Relaxed structures from a DFT study of H on O's site in a stack of amorphous Al2O3 between W(110) electrodes with 6.2 more O per nm²

They can include metastable forms and reference structures, such as a clean host or a free molecule. Learned potentials proposed many of the starting structures, and made any amorphous part.

A periodic cell (Al66HO112W80), relaxed in r2SCAN:
259
Lattice="10.3903 0 0 -0.9665 10.9352 0 0.2203 -0.4904 27.9733" pbc="T T T"
W 0.657 0.232 0.002
W 0.182 5.702 0.002
W 5.22 6.942 0.033
W 5.053 9.587 0.007
W 3.154 2.207 0.123
W 0.531 2.832 0.072
W 5.673 4.146 0.082
W 2.674 7.623 0.075
W 6.558 7.978 2.148
W 8.967 10.046 2.144
W 6.295 10.696 2.148
W 4.618 0.455 2.197
W 1.975 1.145 2.231
W 9.677 1.857 2.187
W 7.051 2.501 2.209
W 4.355 3.208 2.233
W 1.696 3.915 2.19
W 9.431 4.591 2.174
W 6.788 5.236 2.179
W 1.458 6.638 2.193
W 9.219 7.311 2.17
W 3.882 8.666 2.244
W 1.224 9.363 2.181
W 4.124 5.93 2.254
W 8.485 0.806 4.434
W 5.818 1.489 4.436
W 0.512 2.857 4.45
W 8.234 3.548 4.431
W 0.252 5.601 4.439
W 7.993 6.285 4.418
W 5.34 6.945 4.439
W 0.009 8.345 4.428
W 7.75 9.009 4.401
W 5.092 9.688 4.422
W 0.733 0.128 4.461
W 3.154 2.173 4.454
W 5.597 4.209 4.471
W 2.912 4.913 4.452
W 2.653 7.65 4.456
W 2.417 10.38 4.473
W 4.595 0.488 6.649
W 6.542 7.995 6.636
W 6.31 10.737 6.608
W 9.673 1.858 6.721
W 7.057 2.515 6.709
W 4.364 3.206 6.685
W 1.709 3.879 6.696
W 9.463 4.568 6.662
W 6.783 5.239 6.7
W 4.123 5.936 6.677
W 1.449 6.63 6.69
W 9.183 7.321 6.65
W 3.831 8.655 6.657
W 8.953 10.08 6.702
W 1.968 1.145 6.775
W 1.212 9.367 6.751
W 5.023 9.748 8.695
W 5.827 1.544 8.827
W 8.006 6.349 8.775
W 0.64 0.166 8.913
W 8.502 0.785 8.916
W 5.667 4.148 8.899
W 2.86 4.88 8.868
W 0.178 5.735 8.897
W 5.172 6.985 8.88
W -0.121 8.395 8.854
W 7.58 9.005 8.865
W 3.202 2.142 8.963
W 0.554 2.865 8.998
W 8.297 3.781 9.013
W 2.59 7.666 8.972
W 2.597 10.396 9.123
H 6.328 9.691 10.035
O 4.521 5.322 10.139
O 1.809 6.049 10.191
O 6.903 7.247 10.231
O 2.191 3.492 10.286
O -0.27 4.215 10.343
O 7.003 1.175 10.41
O 10.055 1.419 10.415
O 7.06 3.969 10.552
O -0.046 9.691 10.591
O 3.419 0.878 10.693
O 2.522 8.963 10.798
Al 4.32 8.567 10.932
Al 1.121 4.389 11.637
Al 6.933 0.11 11.805
Al 8.897 9.767 11.761
Al 4.335 5.419 11.878
Al 1.16 9.517 11.98
O 5.026 7.051 12.079
Al 6.96 7.107 12.092
O 8.43 8.14 12.141
O 8.653 0.041 12.175
O 5.294 9.419 12.175
Al 9.76 1.624 12.298
Al 3.953 1.047 12.351
Al 7.226 4.057 12.407
O 0.811 2.787 12.489
O 5.363 4.206 12.507
O 7.979 5.697 12.477
O 2.764 5.3 12.601
O 0.774 7.911 12.596
O 8.337 2.651 12.732
O 0.353 5.543 12.748
Al 9.536 6.823 12.772
O 5.693 0.892 12.892
O -0.258 10.367 12.927
O 2.372 10.433 12.997
O 3.458 2.535 13.21
Al 1.826 6.671 13.25
Al 5.046 8.298 13.603
O 3.288 8.008 13.836
Al 1.791 2.535 13.909
O 6.529 7.384 13.986
Al 4.908 3.424 14.082
O 9.903 1.264 14.19
O 6.762 3.772 14.293
Al 8.401 2.174 14.496
O 9.322 7.314 14.522
Al 2.509 9.469 14.508
Al 5.763 0.377 14.639
Al 0.699 -0.094 14.725
O 5.376 9.606 14.816
O 2.036 1.107 14.909
O 1.578 6.519 15.078
O 0.904 9.233 15.105
O 4.872 1.935 15.212
O 1.429 3.688 15.235
O 4.099 4.512 15.337
Al 7.733 7.37 15.261
O 7.184 1.199 15.397
O 8.926 3.504 15.559
Al 2.423 5.08 15.603
Al 0.288 7.671 15.602
O 3.314 10.589 15.623
Al 7.476 4.456 15.746
Al 3.351 1.115 16.088
Al 0.043 3.572 16.426
O 7.884 6.012 16.365
O 7.36 8.691 16.395
O -0.801 10.557 16.421
Al 5.661 9.149 16.524
Al 6.128 2.044 16.677
O 6.268 3.783 16.777
Al 4.608 4.266 17.148
O 4.485 8.023 17.129
O 9.784 7.791 17.164
O 0.188 5.131 17.252
O 2.837 5.206 17.34
Al 8.76 9.291 17.329
O 0.103 2.297 17.5
O 4.361 2.307 17.49
O 2.402 0.719 17.572
Al 0.504 0.704 17.932
O 5.37 10.22 17.923
Al 9.093 6.139 17.958
O 7.123 1.712 18.063
Al 3.778 6.754 18.138
O 5.187 5.618 18.206
O 2.421 8.267 18.392
O 8.258 10.534 18.461
Al 1.453 5.262 18.64
Al 3.89 9.348 18.599
O 8.201 4.575 18.665
Al 3.529 1.321 18.762
Al 7.645 0.237 18.918
O 7.829 6.953 19.111
Al 7.698 2.963 19.203
Al 6.632 5.398 19.269
O 0.215 6.433 19.312
Al 1.004 8.069 19.448
O 4.182 -0.117 19.607
O 2.906 6.065 19.585
O -0.045 9.386 19.635
O 6.082 3.607 19.741
O 0.957 1.091 19.752
O 0.913 4.082 19.838
O 4.567 8.262 19.91
O 3.32 2.576 19.958
O 8.46 1.651 20.068
Al 1.571 2.586 20.41
O 6.181 10.531 20.59
Al 0.881 -0.32 20.839
Al 3.35 7.223 20.82
Al -0.187 5.227 20.875
Al 7.862 7.148 20.893
Al 4.837 3.179 20.957
O 6.478 5.998 21
O 1.784 8.002 21.096
Al 5.511 9.026 21.278
Al 4.017 0.058 21.44
O 9.009 4.098 21.428
Al 8.327 0.651 21.48
O 9.455 6.81 21.549
O 3.935 4.534 21.789
O 9.806 -0.285 21.868
O 2.269 0.172 21.924
O 4.84 1.595 21.865
O 7.166 8.475 21.875
O 1.144 5.566 22.043
O 4.008 9.646 22.131
O 1.657 2.76 22.175
O 6.169 3.739 22.337
O 4.382 7.146 22.259
Al 5.393 5.529 22.386
Al 0.717 7.321 22.388
Al 2.324 4.381 22.515
Al 7.92 3.486 22.555
O 7.604 1.709 22.683
Al 8.481 9.147 23.116
O -0.108 8.675 23.204
Al 5.893 2.022 23.279
Al 1.526 1.324 23.396
Al 3.632 8.417 23.508
O 2.164 7.248 23.733
O 5.915 5.838 24.066
O 0.013 2.138 24.207
O 7.583 10.416 24.16
O 5.707 0.492 24.253
O 3.091 1.639 24.268
O 8.037 3.804 24.31
O 2.575 4.532 24.251
O 8.139 7.78 24.348
O 5.291 8.639 24.367
O 2.547 9.66 24.395
O 0.95 -0.077 24.461
O 5.286 3.127 24.631
O -0.103 5.325 24.666
Al 0.791 9.245 24.752
Al 5.947 10.27 24.829
Al 4.069 0.302 24.907
Al 9.714 3.613 24.931
Al 1.582 6.019 24.925
Al 6.503 7.313 24.905
Al 3.547 3.234 24.985
Al 9.762 0.562 25.097
Al 6.498 4.468 25.209
Al 9.209 6.691 25.369
O 0.405 7.581 25.568
O 7.66 5.827 25.865
O 8.663 1.557 26.178
O 2.785 3.003 26.55
O 5.136 4.871 26.54
O 6.875 -0.366 26.604
O 2.17 5.729 26.602
O 6.338 7.905 26.636
O 1.037 9.656 26.631
O 8.779 10.181 26.551
O 4.256 0.478 26.653
O 10.185 3.578 26.676
W 0.231 7.84 27.74
W 8.356 2.916 27.835
W 8.63 0.339 27.869
W 3.214 4.45 27.935
W 8.213 5.748 27.902
W 8.109 8.412 27.923
W 5.947 0.991 27.958
W 2.648 9.753 27.958

A periodic cell (Al66HO112W80), relaxed in r2SCAN:
259
Lattice="10.3903 0 0 -0.9665 10.9352 0 0.2203 -0.4904 27.9733" pbc="T T T"
W 0.663 0.254 -0.003
W 0.187 5.723 -0.001
W 5.218 6.963 0.029
W 5.058 9.606 0.006
W 3.156 2.225 0.12
W 0.538 2.853 0.067
W 5.678 4.165 0.079
W 2.677 7.645 0.074
W 6.559 8.001 2.146
W 8.972 10.064 2.139
W 6.299 10.716 2.146
W 4.624 0.475 2.192
W 1.979 1.166 2.225
W 9.681 1.878 2.178
W 7.057 2.523 2.202
W 4.361 3.231 2.227
W 1.701 3.939 2.186
W 9.436 4.615 2.169
W 6.792 5.261 2.172
W 1.462 6.662 2.189
W 9.223 7.333 2.17
W 3.885 8.687 2.246
W 1.228 9.385 2.18
W 4.127 5.954 2.252
W 0.737 0.147 4.449
W 8.492 0.826 4.425
W 5.823 1.509 4.435
W 3.161 2.193 4.448
W 0.519 2.881 4.437
W 8.241 3.573 4.416
W 2.914 4.943 4.446
W 0.258 5.626 4.439
W 7.996 6.31 4.415
W 5.343 6.972 4.44
W 0.013 8.368 4.427
W 7.751 9.03 4.404
W 5.092 9.714 4.425
W 5.6 4.234 4.46
W 2.662 7.679 4.465
W 2.422 10.403 4.467
W 9.184 7.339 6.648
W 6.524 8.014 6.642
W 6.32 10.744 6.62
W 4.616 0.51 6.669
W 9.69 1.88 6.699
W 7.076 2.541 6.674
W 4.359 3.247 6.662
W 1.713 3.904 6.69
W 9.471 4.587 6.653
W 6.79 5.264 6.689
W 4.125 5.972 6.678
W 1.455 6.654 6.686
W 3.849 8.699 6.687
W 1.225 9.391 6.737
W 8.961 10.093 6.688
W 1.973 1.171 6.756
W 5.806 1.615 8.737
W 8.017 6.333 8.765
W 5.144 9.821 8.779
W 0.656 0.177 8.908
W 8.517 0.832 8.864
W 3.19 2.152 8.943
W 5.653 4.183 8.855
W 2.862 4.893 8.857
W 0.166 5.735 8.885
W 5.191 7.065 8.889
W -0.082 8.412 8.85
W 7.693 8.995 8.879
W 0.539 2.866 8.995
W 8.254 3.728 9.017
W 2.596 7.681 8.952
W 2.552 10.415 9.077
O 4.54 5.34 10.119
O 6.757 0.554 10.208
O 1.819 6.071 10.171
O 6.911 7.175 10.235
O 2.189 3.495 10.272
O -0.261 4.222 10.341
O 10.028 1.389 10.426
H 7.514 9.676 10.479
O 7.088 3.81 10.586
O -0.089 9.688 10.593
O 3.53 0.893 10.663
O 2.517 8.988 10.781
Al 4.297 8.509 10.949
Al 1.125 4.377 11.637
Al 8.817 9.751 11.753
Al 6.924 0.04 11.876
Al 4.334 5.386 11.858
Al 1.121 9.505 11.971
O 5.021 7.014 12.095
Al 6.959 7.076 12.093
O 8.419 8.113 12.198
O 5.287 9.37 12.173
O 8.623 0.09 12.269
Al 3.951 1.042 12.349
Al 9.766 1.62 12.312
Al 7.221 4.031 12.427
O 0.818 2.772 12.476
O 5.348 4.162 12.486
O 7.975 5.666 12.475
O 2.758 5.285 12.575
O 0.772 7.894 12.589
O 8.341 2.642 12.769
O 0.353 5.525 12.755
Al 9.531 6.801 12.787
O 5.693 0.874 12.897
O -0.3 10.347 12.925
O 2.342 10.433 12.977
O 3.443 2.517 13.222
Al 1.824 6.654 13.244
Al 5.043 8.261 13.616
O 3.28 8.003 13.823
Al 1.764 2.502 13.921
O 6.519 7.346 14.007
Al 4.894 3.417 14.083
O 9.96 1.292 14.216
O 6.734 3.797 14.296
Al 8.431 2.146 14.52
O 9.328 7.277 14.54
Al 2.5 9.467 14.486
Al 5.766 0.366 14.649
Al 0.71 -0.119 14.727
O 5.385 9.594 14.809
O 2.049 1.079 14.915
O 1.586 6.506 15.075
O 0.901 9.218 15.097
O 4.881 1.923 15.214
O 1.416 3.67 15.238
O 4.087 4.498 15.34
Al 7.735 7.354 15.269
O 7.193 1.189 15.4
O 8.911 3.495 15.573
Al 2.411 5.061 15.609
Al 0.294 7.654 15.608
O 3.316 10.574 15.608
Al 7.464 4.454 15.747
Al 3.359 1.102 16.092
Al 0.035 3.563 16.433
O 7.882 6.002 16.381
O 7.365 8.683 16.396
O -0.799 10.544 16.422
Al 5.666 9.139 16.521
Al 6.129 2.04 16.679
O 6.263 3.778 16.785
Al 4.603 4.261 17.15
O 4.488 8.015 17.125
O 9.791 7.784 17.17
O 0.189 5.125 17.253
O 2.835 5.196 17.344
Al 8.763 9.28 17.334
O 0.1 2.284 17.502
O 4.357 2.294 17.488
O 2.404 0.703 17.573
Al 0.507 0.692 17.932
O 5.371 10.216 17.917
Al 9.092 6.133 17.96
O 7.124 1.708 18.063
Al 3.778 6.751 18.137
O 5.185 5.614 18.206
O 2.423 8.266 18.387
O 8.258 10.527 18.461
Al 1.454 5.259 18.642
Al 3.891 9.346 18.598
O 8.203 4.572 18.672
Al 3.525 1.315 18.765
Al 7.647 0.233 18.917
O 7.831 6.953 19.111
Al 7.698 2.96 19.204
Al 6.632 5.397 19.269
O 0.216 6.431 19.313
Al 1.005 8.068 19.444
O 4.184 -0.12 19.609
O 2.906 6.066 19.585
O -0.042 9.388 19.631
O 6.082 3.605 19.74
O 0.962 1.089 19.751
O 0.913 4.08 19.839
O 4.568 8.261 19.908
O 3.32 2.577 19.956
O 8.464 1.65 20.067
Al 1.573 2.586 20.41
O 6.181 10.531 20.589
Al 0.885 -0.321 20.84
Al 3.351 7.224 20.82
Al -0.185 5.23 20.876
Al 7.863 7.15 20.892
Al 4.837 3.181 20.956
O 6.479 5.999 20.999
O 1.785 8.005 21.093
Al 5.511 9.026 21.278
Al 4.02 0.059 21.441
O 9.013 4.101 21.43
Al 8.328 0.653 21.48
O 9.457 6.814 21.548
O 3.937 4.537 21.787
O 9.807 -0.284 21.865
O 2.272 0.176 21.924
O 4.841 1.598 21.864
O 7.167 8.477 21.873
O 1.147 5.571 22.041
O 4.01 9.648 22.13
O 1.66 2.764 22.174
O 6.17 3.743 22.336
O 4.384 7.15 22.258
Al 5.395 5.532 22.386
Al 0.718 7.326 22.386
Al 2.325 4.386 22.513
Al 7.922 3.49 22.556
O 7.605 1.714 22.682
Al 8.483 9.154 23.114
O -0.105 8.683 23.2
Al 5.895 2.028 23.277
Al 1.528 1.333 23.396
Al 3.634 8.423 23.508
O 2.166 7.256 23.729
O 5.919 5.845 24.064
O 5.709 0.498 24.25
O 0.016 2.149 24.205
O 2.577 4.541 24.248
O 7.584 10.425 24.157
O 3.092 1.648 24.267
O 8.039 3.814 24.31
O 8.142 7.79 24.346
O 5.293 8.646 24.366
O 2.549 9.668 24.393
O 0.95 -0.067 24.457
O 5.289 3.135 24.63
O -0.1 5.338 24.663
Al 0.793 9.256 24.749
Al 5.948 10.277 24.827
Al 4.071 0.311 24.905
Al 9.717 3.625 24.928
Al 1.585 6.029 24.923
Al 6.507 7.32 24.905
Al 3.55 3.244 24.983
Al 9.763 0.573 25.094
Al 6.501 4.477 25.209
Al 9.213 6.704 25.369
O 0.407 7.596 25.566
O 7.661 5.841 25.863
O 8.668 1.574 26.174
O 2.789 3.022 26.548
O 5.134 4.886 26.537
O 8.78 10.194 26.549
O 6.878 -0.35 26.6
O 4.261 0.496 26.65
O 2.174 5.746 26.6
O 6.341 7.921 26.634
O 1.041 9.674 26.628
O 10.189 3.597 26.673
W 0.236 7.858 27.739
W 8.362 2.934 27.83
W 8.635 0.356 27.865
W 3.222 4.473 27.931
W 8.215 5.771 27.9
W 8.113 8.434 27.92
W 5.952 1.011 27.953
W 2.653 9.776 27.957

A periodic cell (Al66HO112W80), relaxed in r2SCAN:
259
Lattice="10.3903 0 0 -0.9665 10.9352 0 0.2203 -0.4904 27.9733" pbc="T T T"
W 0.656 0.239 -0.002
W 5.217 6.947 0.029
W 5.054 9.592 0.003
W 3.156 2.214 0.121
W 0.54 2.842 0.065
W 5.676 4.148 0.075
W 2.674 7.63 0.07
W 6.559 7.985 2.142
W 8.97 10.053 2.139
W 6.299 10.704 2.143
W 4.622 0.462 2.19
W 1.977 1.153 2.227
W 9.68 1.864 2.184
W 7.055 2.508 2.205
W 4.358 3.214 2.229
W 1.696 3.922 2.185
W 9.434 4.596 2.17
W 6.789 5.244 2.176
W 4.126 5.934 2.248
W 1.459 6.646 2.188
W 9.221 7.318 2.166
W 3.885 8.673 2.24
W 1.226 9.371 2.175
W 8.49 0.814 4.431
W 5.823 1.494 4.435
W 3.155 2.182 4.447
W 0.516 2.863 4.449
W 8.237 3.553 4.429
W 2.916 4.921 4.447
W 0.255 5.61 4.438
W 7.997 6.287 4.408
W 5.342 6.954 4.436
W 2.656 7.657 4.449
W 0.011 8.353 4.422
W 7.755 9.014 4.395
W 5.093 9.697 4.409
W 0.736 0.137 4.457
W 5.6 4.214 4.468
W 2.42 10.387 4.467
W 4.597 0.506 6.635
W 9.183 7.335 6.646
W 6.534 7.979 6.606
W 3.837 8.671 6.648
W 6.323 10.734 6.601
W 9.674 1.866 6.731
W 7.068 2.513 6.717
W 4.37 3.217 6.681
W 1.714 3.886 6.695
W 9.469 4.578 6.654
W 6.788 5.24 6.697
W 4.123 5.947 6.676
W 1.455 6.644 6.681
W 1.219 9.379 6.744
W 8.957 10.085 6.694
W 1.974 1.155 6.769
W 5.036 9.73 8.642
W 5.818 1.531 8.822
W 8.024 6.358 8.764
W -0.115 8.403 8.846
W 0.661 0.19 8.9
W 8.476 0.76 8.93
W 5.666 4.149 8.889
W 2.869 4.884 8.865
W 0.185 5.742 8.89
W 5.203 7.014 8.874
W 7.609 9.054 8.888
W 3.208 2.147 8.963
W 0.568 2.887 8.991
W 8.307 3.803 9.021
W 2.599 7.671 8.962
W 2.605 10.402 9.114
O 4.538 5.339 10.125
O 1.818 6.064 10.18
O 6.92 7.212 10.224
O 2.206 3.504 10.284
O -0.254 4.229 10.344
O 7.005 1.143 10.414
O 10.007 1.4 10.409
H 7.562 9.862 10.445
O 7.072 3.932 10.555
O -0.094 9.702 10.586
O 3.437 0.898 10.687
O 2.52 8.984 10.777
Al 4.339 8.61 10.905
Al 1.142 4.405 11.64
Al 6.948 0.141 11.85
Al 8.836 9.785 11.788
Al 4.344 5.436 11.865
Al 1.132 9.526 11.965
O 5.037 7.069 12.066
Al 6.968 7.107 12.088
O 8.431 8.138 12.176
O 5.324 9.439 12.152
O 8.644 0.104 12.323
Al 9.765 1.653 12.302
Al 3.937 1.063 12.356
Al 7.219 4.064 12.419
O 0.821 2.796 12.462
O 5.349 4.199 12.486
O 7.982 5.696 12.474
O 2.771 5.321 12.582
O 0.777 7.918 12.589
O 8.348 2.68 12.762
O 0.363 5.55 12.753
Al 9.541 6.825 12.781
O 5.678 0.906 12.899
O -0.274 10.371 12.932
O 2.355 10.441 12.98
O 3.433 2.542 13.226
Al 1.838 6.688 13.246
Al 5.055 8.311 13.586
O 3.295 8.025 13.821
Al 1.744 2.514 13.923
O 6.525 7.383 13.988
Al 4.89 3.435 14.076
O 9.99 1.341 14.216
O 6.734 3.817 14.29
Al 8.44 2.173 14.511
O 9.33 7.307 14.533
Al 2.511 9.483 14.492
Al 5.771 0.389 14.64
Al 0.724 -0.096 14.731
O 5.386 9.618 14.803
O 2.062 1.097 14.918
O 1.59 6.529 15.076
O 0.911 9.237 15.103
O 4.886 1.944 15.214
O 1.412 3.691 15.237
O 4.088 4.514 15.339
Al 7.734 7.377 15.258
O 7.201 1.212 15.388
O 8.911 3.518 15.573
Al 2.412 5.079 15.604
Al 0.296 7.675 15.607
O 3.324 10.593 15.615
Al 7.462 4.474 15.741
Al 3.369 1.122 16.094
Al 0.034 3.581 16.432
O 7.88 6.024 16.371
O 7.363 8.701 16.39
O -0.801 10.563 16.417
Al 5.662 9.156 16.514
Al 6.137 2.058 16.67
O 6.266 3.795 16.783
Al 4.603 4.273 17.145
O 4.486 8.032 17.126
O 9.79 7.801 17.168
O 0.186 5.142 17.252
O 2.833 5.211 17.34
Al 8.761 9.297 17.327
O 0.098 2.302 17.502
O 4.36 2.309 17.487
O 2.405 0.72 17.573
Al 0.508 0.71 17.929
O 5.374 10.228 17.915
Al 9.09 6.149 17.956
O 7.128 1.72 18.056
Al 3.775 6.761 18.132
O 5.183 5.626 18.204
O 2.423 8.274 18.389
O 8.262 10.541 18.459
Al 1.452 5.27 18.64
Al 3.894 9.354 18.593
O 8.202 4.586 18.669
Al 3.53 1.326 18.763
Al 7.648 0.245 18.911
O 7.828 6.964 19.11
Al 7.699 2.972 19.198
Al 6.63 5.407 19.266
O 0.215 6.442 19.314
Al 1.005 8.077 19.445
O 4.186 -0.112 19.606
O 2.906 6.074 19.583
O -0.043 9.394 19.635
O 6.082 3.613 19.738
O 0.959 1.098 19.75
O 0.914 4.09 19.837
O 4.569 8.271 19.907
O 3.321 2.583 19.957
O 8.461 1.661 20.064
Al 1.572 2.594 20.408
O 6.183 10.54 20.585
Al 0.883 -0.312 20.838
Al 3.352 7.233 20.816
Al -0.186 5.236 20.873
Al 7.862 7.156 20.89
Al 4.838 3.185 20.954
O 6.478 6.005 20.998
O 1.786 8.011 21.094
Al 5.513 9.037 21.273
Al 4.019 0.064 21.437
O 9.015 4.105 21.431
Al 8.329 0.66 21.474
O 9.455 6.818 21.548
O 3.936 4.539 21.786
O 9.807 -0.277 21.866
O 2.271 0.179 21.923
O 4.841 1.602 21.863
O 7.166 8.484 21.872
O 1.146 5.574 22.041
O 4.012 9.653 22.129
O 1.659 2.767 22.173
O 6.17 3.746 22.335
O 4.38 7.151 22.258
Al 5.393 5.536 22.382
Al 0.718 7.329 22.384
Al 2.325 4.389 22.511
Al 7.921 3.492 22.552
O 7.605 1.716 22.68
Al 8.482 9.156 23.112
O -0.107 8.683 23.201
Al 5.894 2.029 23.275
Al 1.528 1.332 23.392
Al 3.633 8.424 23.504
O 2.163 7.257 23.731
O 5.916 5.844 24.063
O 0.015 2.146 24.205
O 2.576 4.539 24.248
O 7.584 10.423 24.158
O 5.709 0.499 24.251
O 3.092 1.646 24.266
O 8.038 3.81 24.308
O 8.14 7.788 24.344
O 5.291 8.646 24.364
O 2.548 9.667 24.392
O 0.952 -0.069 24.458
O 5.286 3.134 24.628
O -0.101 5.333 24.662
Al 0.793 9.253 24.747
Al 5.948 10.276 24.825
Al 4.07 0.31 24.904
Al 9.716 3.621 24.926
Al 1.583 6.026 24.92
Al 6.503 7.321 24.9
Al 3.547 3.241 24.983
Al 9.764 0.57 25.093
Al 6.5 4.475 25.203
Al 9.21 6.699 25.363
O 0.404 7.59 25.566
O 7.662 5.833 25.861
O 8.666 1.564 26.178
O 2.782 3.009 26.548
O 5.137 4.873 26.537
O 8.781 10.188 26.547
O 6.876 -0.36 26.6
O 2.171 5.737 26.598
O 6.338 7.91 26.632
O 1.039 9.666 26.627
O 4.26 0.484 26.65
O 10.187 3.587 26.672
W 0.232 7.846 27.736
W 8.361 2.924 27.832
W 8.633 0.344 27.866
W 3.215 4.46 27.932
W 8.212 5.756 27.899
W 8.109 8.419 27.918
W 5.949 1.001 27.952
W 0.402 5.219 27.97
W 2.65 9.76 27.953
